Relaxed structures from a DFT study of a Si dangling bond (backed by two O and one Si) near the interface of SiO2 on Si(001) (model 2)

They can include metastable forms and reference structures, such as a clean host or a free molecule. Learned potentials proposed many of the starting structures, and made any amorphous part.

A reaction's end (H7O84Si167, charge +1), relaxed in r2SCAN:
258
Lattice="12.1738 0 0 0 12.1738 0 0.0833 -0.0539 29.9199" pbc="T T T"
H 12.137 8.182 0.055
Si 9.073 6.952 0.198
Si 7.016 10.746 0.527
Si 4.114 5.254 0.668
O 7.859 7.937 0.659
Si 0.941 0.398 0.793
O 8.609 5.58 0.924
H 3.528 1.233 1.129
Si 10.06 3.006 1.071
O 3.881 6.806 1.062
Si 11.17 7.756 1.083
O 2.05 11.42 1.144
Si 4.914 1.762 1.217
Si 0.024 4.096 1.209
Si 10.91 11.639 1.239
Si 7.319 8.847 1.931
O 2.993 9.102 1.893
Si 6.149 0.054 2.206
Si 8.738 4.59 2.221
Si 1.137 2.33 2.279
Si 4.74 3.761 2.368
Si 3.549 7.653 2.417
Si 9.927 1.148 2.466
Si 12.058 6.067 2.456
Si 10.999 9.657 2.456
Si 2.518 10.567 2.456
Si 6.743 4.275 3.528
Si 5.596 8.006 3.507
Si 7.936 0.662 3.624
Si 9.037 9.193 3.613
Si 4.358 11.502 3.614
Si 2.957 3.005 3.671
Si 1.799 6.677 3.7
Si 10.277 5.457 3.814
Si 0.638 10.225 3.825
Si 11.653 1.81 3.86
Si 6.139 6.13 4.891
Si 3.68 1.169 4.973
Si 7.315 2.479 4.981
Si 2.398 4.839 5.045
Si 9.646 7.352 5.036
Si 4.946 9.721 5.015
Si 8.498 10.998 5.012
Si 10.98 3.653 5.147
Si 0.053 12.11 5.125
Si 1.229 8.434 5.166
Si 5.495 1.834 6.344
Si 4.301 5.484 6.299
Si 1.897 0.57 6.417
Si 9.119 3.035 6.417
Si 7.865 6.709 6.4
Si 11.507 7.891 6.428
Si 3.111 9.102 6.403
Si 6.711 10.369 6.404
Si 10.339 11.545 6.401
Si 0.622 4.274 6.478
Si 6.104 0.021 7.742
Si 4.896 3.667 7.707
Si 3.693 7.276 7.738
Si 9.74 1.198 7.762
Si 1.255 2.407 7.771
Si 8.514 4.877 7.756
Si 12.153 6.092 7.812
Si 7.288 8.539 7.763
Si 10.944 9.733 7.777
Si 2.497 10.931 7.776
Si 7.924 0.595 9.122
Si 11.581 1.795 9.117
Si 3.083 3.045 9.104
Si 6.704 4.253 9.118
Si 10.329 5.468 9.149
Si 1.848 6.715 9.113
Si 5.476 7.923 9.129
Si 9.113 9.133 9.124
Si 0.629 10.342 9.107
Si 4.303 11.586 9.132
Si 2.47 4.879 10.45
Si 3.687 1.23 10.5
Si 7.299 2.405 10.478
Si 10.943 3.615 10.475
Si 6.115 6.101 10.466
Si 9.73 7.324 10.479
Si 1.246 8.54 10.49
Si 4.883 9.761 10.493
Si 8.527 10.953 10.502
Si 0.033 12.148 10.497
Si 9.115 2.989 11.842
Si 0.627 4.242 11.774
Si 4.303 5.477 11.816
Si 7.922 6.733 11.85
Si 11.552 7.953 11.827
Si 1.866 0.588 11.859
Si 5.5 1.82 11.892
Si 3.055 9.187 11.866
Si 6.7 10.366 11.865
Si 10.368 11.548 11.862
Si 8.475 4.852 13.135
Si 12.173 6.091 13.084
Si 3.73 7.332 13.127
Si 9.73 1.169 13.233
Si 1.261 2.447 13.15
Si 4.941 3.69 13.225
Si 7.35 8.574 13.231
Si 11.032 9.754 13.283
Si 2.448 10.971 13.316
Si 6.042 12.14 13.27
Si 10.319 5.376 14.439
Si 1.836 6.741 14.351
Si 11.613 1.834 14.489
Si 3.099 3.033 14.507
Si 7.879 0.54 14.597
Si 6.754 4.318 14.647
Si 5.525 7.942 14.55
Si 9.143 9.244 14.659
Si 0.624 10.406 14.744
Si 4.26 11.519 14.741
Si 10.007 7.314 15.616
Si 2.45 4.947 15.674
Si 7.389 2.431 15.899
Si 10.967 3.614 15.868
Si 1.341 8.442 15.889
Si 12.156 0.167 16.042
Si 3.659 1.278 15.98
Si 6.119 6.186 15.996
Si 4.884 9.604 16.093
Si 8.502 11.014 16.155
Si 0.601 4.519 17.026
Si 4.027 5.978 17.061
O 7.293 6.709 17.094
Si 11.791 7.423 17.105
Si 5.557 1.926 17.236
Si 9.332 2.575 17.234
Si 10.113 0.252 17.283
Si 3.269 8.262 17.303
Si 1.791 0.933 17.372
Si 6.778 9.933 17.494
O 0.084 5.966 17.671
O 5.267 3.263 18.119
O 6.029 0.747 18.249
H 2.155 11.973 18.258
Si 7.354 7.753 18.381
O 11.398 8.341 18.364
Si 1.445 3.01 18.577
O 9.109 3.327 18.693
Si 4.248 4.363 18.735
O 2.976 8.589 18.881
O 8.874 7.701 19.006
O 2.873 3.592 19.143
Si 6.033 11.515 19.051
O 9.747 10.124 19.263
Si 10.184 8.589 19.4
Si 10.433 11.585 19.44
O 6.289 7.25 19.508
O 4.531 11.28 19.617
O 0.421 2.912 19.825
O 12.014 11.565 19.851
O 4.962 4.968 20.046
Si 8.865 3.163 20.294
O 7.067 11.609 20.296
O 7.846 1.932 20.542
Si 2.908 8.322 20.486
Si 5.417 6.414 20.615
O 9.632 0.064 20.686
O 2.299 -0.035 20.756
O 10.85 8.396 20.844
O 4.058 7.253 20.921
O 1.395 7.89 20.87
O 10.274 2.845 21.015
O 8.207 4.472 20.985
Si 3.637 11.229 20.968
Si 8.093 0.42 21.068
Si 11.859 2.683 21.243
Si 0.727 12.015 21.151
O 3.219 9.701 21.251
Si 12.135 7.792 21.634
O 0.13 1.216 21.744
O 11.773 6.226 21.737
H 7.547 9.333 21.668
O 6.326 6.042 21.909
H 7.648 8.759 22.13
O 4.538 11.735 22.198
Si 7.309 4.8 22.313
O 0.645 10.883 22.268
O 0.118 3.733 22.372
H 7.904 0.293 22.512
O 6.52 3.447 22.755
Si 12.021 5.208 22.955
O 12.168 8.547 23.077
Si 12.184 10.111 23.521
O 8.229 5.222 23.581
O 1.154 5.743 23.715
Si 4.57 -0.003 23.754
O 4.935 1.565 23.757
O 10.695 10.705 23.768
O 10.801 5.294 23.993
Si 6.083 2.636 24.096
O 3.106 11.864 24.376
Si 9.416 4.781 24.604
O 5.687 11.379 24.596
O 9.538 3.166 24.707
O 7.322 1.843 24.794
O 0.96 10.356 24.818
O 8.188 10.632 24.755
O 6.31 8.865 24.945
O 3.232 5.203 25.032
O 5.608 6.335 24.96
Si 9.713 11.078 25.004
O 5.474 3.72 25.117
O 9.658 0.524 25.192
Si 1.647 5.385 25.197
Si 6.708 10.382 25.331
Si 8.824 1.901 25.414
Si 2.358 10.911 25.444
Si 4.739 5.087 25.517
O 0.967 3.964 25.622
Si 6.045 7.59 25.883
O 3.317 9.675 25.856
O 9.203 5.447 26.066
O 1.264 6.616 26.181
O 10.293 10.17 26.208
O 2.904 2.405 26.552
O 7.384 7.241 26.718
O 0.437 1.542 26.817
Si 1.377 2.886 26.77
O 2.095 11.703 26.824
O 4.859 7.897 26.937
O 8.757 2.21 26.998
O 6.651 10.542 26.961
H 3.627 2.638 27.146
O 4.728 5.163 27.132
Si 8.281 6.018 27.269
Si 3.724 8.984 27.273
O 12.002 8.492 27.487
Si 0.886 0.204 27.648
Si 1.079 7.424 27.576
Si 11.107 9.86 27.559
O 7.309 4.808 27.761
O 2.414 8.29 27.916
O 11.976 11.199 27.852
O 5.429 2.917 28.08
O 1.169 3.669 28.154
Si 5.775 4.507 28.158
O 5.488 0.293 28.261
O 4.398 10.055 28.3
Si 5.814 10.865 28.34
O 9.277 0.143 28.482
Si 8.87 1.711 28.516
O 9.158 6.587 28.513
O 0.912 6.267 28.717
O 9.981 9.771 28.749
Si 5.859 1.671 29.035
O 1.293 0.706 29.14
O 7.454 1.81 29.286
Si 1.316 4.783 29.292
O 9.872 2.641 29.382
O 5.503 5.122 29.62
Si 9.382 11.084 29.57
O 2.884 4.735 29.758

A reaction's end (H7O84Si167, charge +1), relaxed in r2SCAN:
258
Lattice="12.1738 0 0 0 12.1738 0 0.0833 -0.0539 29.9199" pbc="T T T"
H 12.128 8.185 0.06
Si 9.069 6.952 0.205
Si 7.023 10.749 0.55
Si 4.112 5.248 0.668
O 7.851 7.934 0.662
Si 0.926 0.409 0.833
O 8.607 5.575 0.921
H 3.526 1.232 1.115
Si 10.065 3.006 1.091
O 3.869 6.8 1.053
Si 11.165 7.754 1.088
O 2.041 11.423 1.141
Si 4.911 1.762 1.218
Si 0.027 4.093 1.22
Si 10.903 11.642 1.264
Si 7.315 8.838 1.94
O 2.987 9.098 1.882
Si 6.144 0.056 2.215
Si 8.735 4.589 2.223
Si 1.133 2.333 2.305
Si 4.736 3.758 2.371
Si 3.541 7.648 2.409
Si 2.512 10.562 2.45
Si 9.919 1.15 2.486
Si 12.055 6.066 2.459
Si 10.991 9.65 2.465
Si 6.741 4.269 3.529
Si 5.588 7.995 3.504
Si 7.928 0.659 3.636
Si 9.031 9.182 3.619
Si 4.352 11.493 3.612
Si 2.959 3 3.68
Si 1.798 6.671 3.698
Si 10.273 5.454 3.815
Si 0.636 10.217 3.823
Si 11.646 1.809 3.877
Si 6.131 6.12 4.892
Si 3.679 1.157 4.973
Si 7.309 2.475 4.987
Si 2.393 4.834 5.046
Si 9.639 7.344 5.04
Si 4.94 9.709 5.011
Si 8.491 10.988 5.013
Si 0.05 12.1 5.124
Si 10.972 3.653 5.154
Si 1.224 8.424 5.162
Si 5.489 1.822 6.345
Si 4.293 5.471 6.302
Si 1.896 0.553 6.411
Si 9.114 3.027 6.421
Si 7.859 6.695 6.399
Si 11.503 7.879 6.424
Si 3.105 9.085 6.397
Si 6.706 10.352 6.4
Si 10.336 11.532 6.396
Si 0.62 4.264 6.479
Si 6.098 0.003 7.733
Si 4.884 3.65 7.709
Si 3.682 7.262 7.739
Si 9.742 1.185 7.755
Si 1.252 2.388 7.76
Si 8.505 4.865 7.758
Si 12.147 6.082 7.809
Si 7.282 8.522 7.762
Si 10.941 9.721 7.771
Si 2.486 10.91 7.768
Si 7.925 0.574 9.104
Si 11.59 1.766 9.108
Si 3.069 3.025 9.104
Si 6.693 4.237 9.114
Si 10.327 5.45 9.145
Si 1.836 6.703 9.114
Si 5.468 7.904 9.124
Si 9.115 9.111 9.114
Si 0.624 10.322 9.105
Si 4.295 11.561 9.114
Si 2.441 4.857 10.445
Si 3.67 1.194 10.483
Si 7.295 2.38 10.457
Si 10.954 3.586 10.453
Si 6.104 6.084 10.464
Si 9.738 7.307 10.475
Si 1.228 8.524 10.496
Si 4.873 9.744 10.481
Si 8.535 10.936 10.481
Si 12.202 12.123 10.501
Si 9.127 2.95 11.799
Si 0.607 4.231 11.786
Si 4.277 5.456 11.796
Si 7.924 6.715 11.829
Si 11.552 7.923 11.847
Si 6.702 10.354 11.826
Si 1.864 0.554 11.868
Si 5.487 1.785 11.855
Si 3.046 9.172 11.856
Si 10.37 11.496 11.862
Si 1.256 2.423 13.141
Si 8.519 4.817 13.073
Si 12.127 6.053 13.124
Si 3.678 7.303 13.109
Si 9.728 1.132 13.201
Si 4.902 3.643 13.172
Si 7.36 8.581 13.193
Si 6.041 12.114 13.241
Si 10.998 9.715 13.31
Si 2.435 10.93 13.34
Si 1.81 6.702 14.369
Si 11.606 1.785 14.458
Si 3.089 3.01 14.508
Si 6.757 4.264 14.497
Si 10.277 5.412 14.464
Si 5.525 7.9 14.456
Si 7.869 0.528 14.569
Si 9.148 9.138 14.678
Si 4.282 11.492 14.729
Si 0.61 10.334 14.766
Si 2.537 4.948 15.701
Si 7.414 2.457 15.828
Si 10.981 3.594 15.787
Si 6.362 6.178 15.8
Si 9.418 7.102 15.867
Si 1.177 8.323 15.948
Si 12.16 0.132 16.024
Si 3.675 1.252 15.978
Si 4.843 9.509 16.039
Si 8.536 11.007 16.112
O 7.862 6.685 16.439
Si 0.606 4.475 16.985
Si 4.243 5.972 17.024
Si 11.509 7.289 17.123
Si 5.592 1.984 17.172
Si 9.348 2.609 17.184
Si 10.115 0.277 17.272
Si 3.222 8.167 17.267
Si 6.876 9.686 17.294
Si 1.797 0.894 17.363
O 12.126 5.856 17.627
O 6.195 0.766 18.12
O 5.313 3.224 18.193
H 2.134 11.936 18.265
Si 1.449 2.976 18.541
O 11.377 8.146 18.494
H 6.103 10.52 18.488
O 9.094 3.394 18.63
Si 4.272 4.359 18.724
O 3.018 8.526 18.86
O 2.877 3.595 19.061
O 9.851 10.148 19.219
Si 5.936 11.854 19.236
Si 7.359 8.298 19.287
O 8.905 7.774 19.41
Si 10.459 11.637 19.429
O 6.304 7.077 19.495
Si 10.284 8.636 19.554
O 4.423 11.759 19.698
O 0.479 2.836 19.833
O 12.02 11.655 19.906
O 4.85 4.95 20.113
Si 8.875 3.254 20.233
H 7.11 9.265 20.376
O 7.017 11.759 20.396
O 7.876 2.006 20.5
Si 2.969 8.381 20.474
O 9.619 0.071 20.681
Si 5.385 6.371 20.661
O 2.233 0.127 20.901
O 10.285 2.935 20.943
O 8.202 4.532 20.964
O 4.117 7.339 20.974
O 1.487 7.973 20.965
O 11.014 8.657 20.979
Si 3.569 11.405 21.044
Si 8.139 0.538 21.11
O 3.287 9.831 21.096
Si 11.856 2.742 21.229
Si 0.66 12.108 21.248
Si 0.063 7.911 21.739
O 12.188 1.284 21.844
O 11.781 6.365 21.778
O 6.295 6.013 21.955
O 0.125 3.843 22.3
Si 7.323 4.8 22.32
O 0.639 10.947 22.339
O 4.5 11.766 22.294
H 7.98 0.454 22.559
O 6.573 3.419 22.751
Si 12.026 5.287 22.948
O 0.12 8.602 23.211
O 8.242 5.225 23.585
Si 12.208 10.176 23.611
O 1.162 5.781 23.728
Si 4.569 0.047 23.844
O 4.95 1.608 23.806
O 10.695 10.716 23.809
O 10.805 5.323 23.985
Si 6.119 2.663 24.12
O 3.111 11.942 24.48
Si 9.431 4.797 24.611
O 9.565 3.183 24.72
O 5.693 11.422 24.663
O 7.346 1.863 24.825
O 8.188 10.665 24.78
O 0.952 10.476 24.914
O 3.237 5.199 25.029
O 5.587 6.38 24.96
O 6.308 8.899 24.959
Si 9.715 11.096 25.045
O 5.526 3.778 25.11
O 9.677 0.542 25.223
Si 1.654 5.396 25.205
Si 8.852 1.923 25.442
Si 6.715 10.406 25.373
Si 4.745 5.116 25.519
Si 2.371 10.974 25.538
O 0.965 3.971 25.61
Si 6.044 7.619 25.893
O 3.314 9.711 25.9
O 9.211 5.465 26.069
O 1.282 6.618 26.204
O 10.287 10.178 26.242
O 2.912 2.447 26.547
O 7.387 7.254 26.712
O 0.447 1.549 26.821
Si 1.376 2.902 26.768
O 2.136 11.738 26.936
O 8.786 2.235 27.021
O 4.865 7.922 26.956
O 6.67 10.537 27.002
O 4.732 5.18 27.134
H 3.619 2.639 27.172
Si 8.283 6.032 27.271
Si 3.73 9.002 27.308
O 12.015 8.503 27.5
Si 1.089 7.43 27.598
Si 11.116 9.869 27.587
Si 0.881 0.233 27.696
O 7.31 4.82 27.755
O 2.422 8.296 27.942
O 11.981 11.213 27.869
O 5.434 2.923 28.074
O 1.152 3.689 28.145
Si 5.778 4.515 28.158
O 5.505 0.3 28.268
O 4.408 10.065 28.338
Si 5.827 10.873 28.377
O 9.271 0.145 28.494
Si 8.88 1.718 28.536
O 9.156 6.599 28.516
O 0.917 6.274 28.738
O 9.992 9.776 28.776
Si 5.865 1.683 29.041
O 1.246 0.759 29.185
O 7.459 1.832 29.293
Si 1.316 4.783 29.301
O 9.889 2.636 29.401
O 5.504 5.12 29.622
Si 9.383 11.092 29.59
O 2.888 4.72 29.75

A reaction's end (H7O84Si167, charge +1), relaxed in HSE06:
258
Lattice="12.1738 0 0 0 12.1738 0 0.0833 -0.0539 29.9199" pbc="T T T"
H 12.102 8.162 0.074
Si 9.047 6.939 0.228
Si 7.027 10.741 0.566
Si 4.112 5.248 0.686
O 7.835 7.918 0.694
Si 0.926 0.401 0.854
O 8.601 5.563 0.949
Si 10.057 3 1.113
O 3.9 6.798 1.085
Si 11.145 7.742 1.109
H 3.527 1.223 1.168
Si 4.914 1.752 1.245
Si 0.016 4.089 1.24
O 2.044 11.425 1.17
Si 10.907 11.632 1.292
O 2.99 9.094 1.904
Si 7.311 8.836 1.963
Si 6.152 0.047 2.232
Si 1.131 2.332 2.315
Si 8.736 4.583 2.25
Si 4.743 3.754 2.383
Si 3.547 7.648 2.43
Si 9.923 1.144 2.505
Si 12.047 6.061 2.479
Si 10.991 9.64 2.485
Si 2.516 10.556 2.469
Si 6.742 4.263 3.548
Si 5.59 7.999 3.526
Si 9.03 9.18 3.635
Si 4.358 11.488 3.624
Si 7.932 0.654 3.651
Si 2.961 2.997 3.685
Si 1.796 6.668 3.707
Si 10.273 5.451 3.835
Si 0.637 10.21 3.837
Si 11.65 1.808 3.888
Si 6.135 6.119 4.902
Si 3.683 1.155 4.976
Si 7.311 2.47 4.999
Si 2.395 4.83 5.05
Si 4.943 9.71 5.028
Si 8.494 10.986 5.025
Si 9.639 7.343 5.051
Si 0.052 12.096 5.13
Si 10.975 3.649 5.166
Si 1.227 8.418 5.172
Si 5.49 1.819 6.35
Si 4.295 5.468 6.304
Si 1.9 0.551 6.412
Si 9.117 3.023 6.427
Si 7.86 6.693 6.408
Si 11.505 7.876 6.43
Si 3.107 9.083 6.404
Si 6.71 10.351 6.41
Si 10.34 11.529 6.401
Si 0.624 4.262 6.484
Si 6.101 0.003 7.736
Si 4.886 3.649 7.709
Si 3.685 7.258 7.739
Si 9.746 1.182 7.756
Si 1.257 2.385 7.758
Si 8.508 4.862 7.76
Si 12.15 6.079 7.81
Si 7.285 8.52 7.766
Si 10.945 9.718 7.772
Si 2.488 10.909 7.768
Si 7.929 0.572 9.1
Si 11.595 1.764 9.103
Si 3.072 3.022 9.1
Si 6.695 4.235 9.111
Si 10.33 5.447 9.143
Si 1.84 6.701 9.11
Si 5.47 7.902 9.121
Si 9.118 9.108 9.112
Si 0.627 10.32 9.102
Si 4.297 11.56 9.11
Si 7.298 2.377 10.45
Si 10.958 3.583 10.444
Si 2.444 4.855 10.436
Si 3.674 1.192 10.477
Si 6.108 6.082 10.457
Si 9.741 7.306 10.469
Si 1.232 8.523 10.489
Si 4.875 9.742 10.472
Si 8.539 10.935 10.473
Si 0.032 12.121 10.494
Si 5.492 1.782 11.845
Si 9.132 2.946 11.786
Si 0.61 4.231 11.772
Si 4.281 5.455 11.783
Si 7.927 6.714 11.819
Si 11.556 7.922 11.836
Si 3.05 9.172 11.845
Si 6.704 10.354 11.812
Si 1.868 0.552 11.857
Si 10.375 11.493 11.851
Si 1.258 2.423 13.123
Si 8.523 4.812 13.053
Si 12.13 6.051 13.108
Si 3.683 7.303 13.092
Si 9.731 1.129 13.185
Si 4.909 3.643 13.155
Si 7.363 8.584 13.175
Si 6.042 12.111 13.227
Si 11.005 9.715 13.296
Si 2.439 10.929 13.326
Si 1.814 6.704 14.346
Si 11.609 1.784 14.437
Si 10.28 5.404 14.442
Si 5.528 7.904 14.435
Si 7.874 0.524 14.549
Si 3.093 3.011 14.482
Si 6.765 4.259 14.477
Si 9.15 9.141 14.655
Si 0.617 10.334 14.749
Si 4.284 11.49 14.714
Si 2.543 4.951 15.67
Si 7.419 2.45 15.805
Si 10.984 3.588 15.766
Si 6.373 6.181 15.768
Si 9.421 7.101 15.831
Si 1.181 8.321 15.925
Si 12.169 0.136 15.999
Si 3.676 1.257 15.951
Si 4.845 9.506 16.02
Si 8.544 11.006 16.088
O 7.868 6.689 16.404
Si 0.612 4.478 16.95
Si 4.253 5.978 16.98
Si 5.591 1.987 17.143
Si 11.509 7.286 17.088
Si 10.126 0.275 17.239
Si 9.351 2.601 17.16
Si 3.224 8.159 17.242
Si 1.799 0.914 17.34
Si 6.878 9.694 17.276
O 12.121 5.853 17.581
O 6.173 0.774 18.105
O 5.322 3.242 18.142
H 2.143 11.964 18.246
Si 1.464 3 18.516
O 11.373 8.129 18.463
H 6.09 10.529 18.462
O 9.086 3.374 18.609
Si 4.289 4.374 18.683
O 3.016 8.486 18.839
O 2.896 3.614 19.016
O 9.892 10.148 19.183
Si 5.938 11.861 19.22
Si 7.366 8.321 19.277
O 8.908 7.795 19.394
Si 10.482 11.64 19.398
O 6.311 7.106 19.492
Si 10.298 8.634 19.528
O 4.438 11.752 19.708
O 0.516 2.883 19.822
O 12.038 11.682 19.88
O 4.869 4.964 20.069
Si 8.89 3.247 20.214
H 7.125 9.296 20.359
O 7.034 11.761 20.361
O 7.9 2.001 20.505
Si 2.971 8.359 20.453
O 9.633 0.064 20.643
Si 5.398 6.374 20.643
O 2.245 0.11 20.899
O 10.312 2.941 20.897
O 11.03 8.646 20.949
O 8.22 4.518 20.957
O 4.124 7.329 20.963
O 1.496 7.952 20.956
Si 3.575 11.383 21.041
Si 8.158 0.524 21.088
O 3.284 9.813 21.06
Si 11.879 2.768 21.204
Si 0.668 12.123 21.229
Si 0.071 7.912 21.729
O 12.217 1.311 21.811
O 11.777 6.375 21.798
O 6.307 6 21.93
O 0.115 3.858 22.296
Si 7.333 4.789 22.306
O 0.606 10.975 22.326
O 4.492 11.716 22.306
H 8.002 0.413 22.535
O 6.577 3.416 22.738
Si 12.015 5.292 22.962
O 0.128 8.624 23.188
O 8.244 5.209 23.576
Si 12.207 10.191 23.601
Si 4.583 0.026 23.844
O 4.975 1.581 23.773
O 1.146 5.774 23.751
O 10.693 10.711 23.828
O 10.794 5.319 23.996
Si 6.116 2.659 24.102
O 3.134 11.945 24.502
Si 9.421 4.798 24.622
O 5.707 11.407 24.662
O 7.344 1.883 24.829
O 9.561 3.188 24.753
O 8.193 10.644 24.807
O 0.965 10.489 24.89
O 3.22 5.212 25.047
O 5.579 6.37 24.965
O 6.309 8.886 24.979
O 5.487 3.767 25.074
Si 9.713 11.093 25.06
O 9.659 0.54 25.221
Si 1.638 5.398 25.228
Si 6.716 10.391 25.389
Si 8.844 1.923 25.456
Si 4.732 5.107 25.514
Si 2.37 10.982 25.543
O 0.957 3.976 25.644
Si 6.027 7.605 25.904
O 3.297 9.717 25.923
O 9.185 5.476 26.073
O 1.261 6.62 26.222
O 10.294 10.191 26.262
O 2.896 2.441 26.56
O 7.357 7.238 26.74
Si 1.369 2.905 26.796
O 0.434 1.559 26.861
O 4.838 7.908 26.95
O 2.116 11.748 26.933
O 8.778 2.21 27.038
O 6.656 10.534 27.014
O 4.737 5.154 27.127
H 3.607 2.62 27.181
Si 8.262 6.022 27.288
Si 3.717 8.995 27.32
O 12.009 8.508 27.521
Si 1.076 7.43 27.614
Si 11.113 9.875 27.608
Si 0.874 0.234 27.717
O 7.3 4.802 27.765
O 11.981 11.213 27.893
O 2.412 8.29 27.953
O 5.42 2.906 28.095
O 1.169 3.692 28.174
Si 5.768 4.495 28.163
O 5.484 0.281 28.299
O 4.412 10.039 28.355
Si 5.821 10.859 28.394
O 9.277 0.147 28.534
O 9.128 6.585 28.54
Si 8.869 1.712 28.557
O 0.904 6.275 28.752
O 9.992 9.781 28.794
Si 5.85 1.665 29.059
O 1.248 0.743 29.207
O 7.443 1.81 29.3
Si 1.306 4.791 29.325
O 9.86 2.641 29.427
O 5.484 5.107 29.619
Si 9.387 11.089 29.617
O 2.866 4.743 29.801
